Relaxed structures from a DFT study of SiH3Cl adsorbed on Si(100)-(2×1), with one OH and one H on each dimer, and every OH on the same side of the row

They can include metastable forms and reference structures, such as a clean host or a free molecule. Learned potentials proposed many of the starting structures, and made any amorphous part.

A slab (ClH27O4Si57), relaxed in r2SCAN+rVV10 with the first 32 atoms held:
89
Lattice="10.8715 0 0 0 10.8715 0 0 0 28" pbc="T T F"
H 0.806 0.806 5.006
H 6.239 0.804 5
H 1.912 1.912 5.006
H 7.35 1.914 5
H 3.524 3.524 5.006
H 8.957 3.522 5
H 4.63 4.63 5.006
H 10.068 4.632 5
H 0.804 6.239 5
H 6.242 6.242 5.006
H 7.348 7.348 5.006
H 1.914 7.35 5
H 3.522 8.957 5
H 8.959 8.959 5.006
H 4.632 10.068 5
H 10.066 10.066 5.006
Si 0 0 5.928
Si 5.436 0 5.928
Si 2.718 2.718 5.928
Si 8.154 2.718 5.928
Si 0 5.436 5.928
Si 5.436 5.436 5.928
Si 2.718 8.154 5.928
Si 8.154 8.154 5.928
Si 4.077 1.359 7.287
Si 9.513 1.359 7.287
Si 1.359 4.077 7.287
Si 6.795 4.077 7.287
Si 4.077 6.795 7.287
Si 9.513 6.795 7.287
Si 1.359 9.513 7.287
Si 6.795 9.513 7.287
Si 8.133 0.025 8.645
Si 5.464 2.699 8.642
Si 10.847 2.74 8.644
Si 8.171 5.41 8.644
Si 2.696 5.46 8.643
Si 0.023 8.139 8.644
Si 5.413 8.175 8.643
Si 2.735 10.846 8.644
Si 1.347 1.35 9.921
Si 4.087 4.085 9.917
Si 6.787 6.788 9.924
Si 9.517 9.522 9.927
Si 6.804 1.367 10.082
Si 9.507 4.072 10.081
Si 1.361 6.801 10.076
Si 4.074 9.509 10.078
Si 2.744 2.692 11.206
Si 8.173 8.132 11.223
Si 10.864 0.006 11.273
Si 5.434 5.435 11.264
Si 5.443 -0.001 11.459
Si 8.161 2.716 11.501
Si -0.001 5.437 11.46
Si 2.721 8.15 11.487
Si 4.02 1.42 12.714
Si 1.445 3.991 12.652
Si 6.729 4.148 12.745
Si 9.45 6.855 12.728
Si 6.871 9.428 12.675
Si 1.294 9.579 12.735
Si 9.574 1.292 12.792
Si 4.137 6.723 12.763
Si 2.233 0.499 13.936
Si 0.548 2.233 13.93
Si 4.934 3.209 13.939
Si 3.194 4.892 13.933
Si 7.645 5.956 13.944
Si 5.941 7.676 13.947
Si 10.373 8.648 13.943
Si 8.626 10.324 13.954
H 2.601 0.151 15.342
H 5.275 2.828 15.34
H 8.37 2.92 15.324
H 10.729 8.277 15.347
H 8.009 5.621 15.354
O 0.189 2.763 15.479
O 2.558 5.164 15.455
O 5.483 8.137 15.475
O 7.995 10.577 15.477
H 0.784 3.452 15.8
H 6.039 8.812 15.882
H 8.563 0.126 16.131
H 3.119 5.627 16.085
Si 8.721 2.966 16.758
H 9.551 4.117 17.149
H 9.282 1.676 17.225
Cl 6.935 3.189 17.786

A slab (ClH27O4Si57), relaxed in r2SCAN+rVV10 with the first 32 atoms held:
89
Lattice="10.8715 0 0 0 10.8715 0 0 0 28" pbc="T T F"
H 0.806 0.806 5.006
H 6.239 0.804 5
H 1.912 1.912 5.006
H 7.35 1.914 5
H 3.524 3.524 5.006
H 8.957 3.522 5
H 4.63 4.63 5.006
H 10.068 4.632 5
H 0.804 6.239 5
H 6.242 6.242 5.006
H 7.348 7.348 5.006
H 1.914 7.35 5
H 3.522 8.957 5
H 8.959 8.959 5.006
H 4.632 10.068 5
H 10.066 10.066 5.006
Si 0 0 5.928
Si 5.436 0 5.928
Si 2.718 2.718 5.928
Si 8.154 2.718 5.928
Si 0 5.436 5.928
Si 5.436 5.436 5.928
Si 2.718 8.154 5.928
Si 8.154 8.154 5.928
Si 4.077 1.359 7.287
Si 9.513 1.359 7.287
Si 1.359 4.077 7.287
Si 6.795 4.077 7.287
Si 4.077 6.795 7.287
Si 9.513 6.795 7.287
Si 1.359 9.513 7.287
Si 6.795 9.513 7.287
Si 8.129 0.022 8.644
Si 5.448 2.691 8.645
Si 10.852 2.742 8.645
Si 8.187 5.418 8.64
Si 2.693 5.456 8.645
Si 0.017 8.123 8.643
Si 5.414 8.18 8.642
Si 2.743 10.862 8.644
Si 1.368 1.374 9.93
Si 4.057 4.062 9.929
Si 6.81 6.805 9.911
Si 9.502 9.501 9.919
Si 6.787 1.355 10.079
Si 9.525 4.086 10.082
Si 1.35 6.784 10.083
Si 4.081 9.526 10.075
Si 5.475 5.402 11.191
Si 0.028 10.839 11.206
Si 2.694 2.735 11.3
Si 8.145 8.159 11.268
Si 2.715 8.161 11.447
Si 5.435 0.001 11.497
Si 8.161 2.716 11.451
Si 0.009 5.426 11.513
Si 9.595 1.264 12.64
Si 4.175 6.716 12.61
Si 6.744 4.137 12.714
Si 9.446 6.87 12.738
Si 1.298 9.571 12.727
Si 4.004 1.432 12.75
Si 1.406 4.011 12.846
Si 6.855 9.451 12.779
Si 4.953 3.229 13.939
Si 3.29 4.984 13.914
Si 7.653 5.933 13.937
Si 5.905 7.606 13.919
Si 10.37 8.666 13.945
Si 8.676 10.403 13.945
Si 2.216 0.487 13.956
Si 0.444 2.135 13.98
H 5.326 2.895 15.346
H 7.995 5.564 15.345
H 10.746 8.303 15.345
H 2.571 0.106 15.357
O 5.215 7.837 15.43
O 8.267 0.046 15.467
O 10.586 2.278 15.468
O 3.026 5.608 15.46
H 3.605 6.349 15.696
H 8.827 0.762 15.795
H 2.525 3.255 15.962
H 5.733 8.308 16.09
H 0.237 2.284 16.286
H 0.944 5 16.789
Si 2.09 4.125 17.077
H 3.166 4.69 17.906
Cl 1.214 2.649 18.325
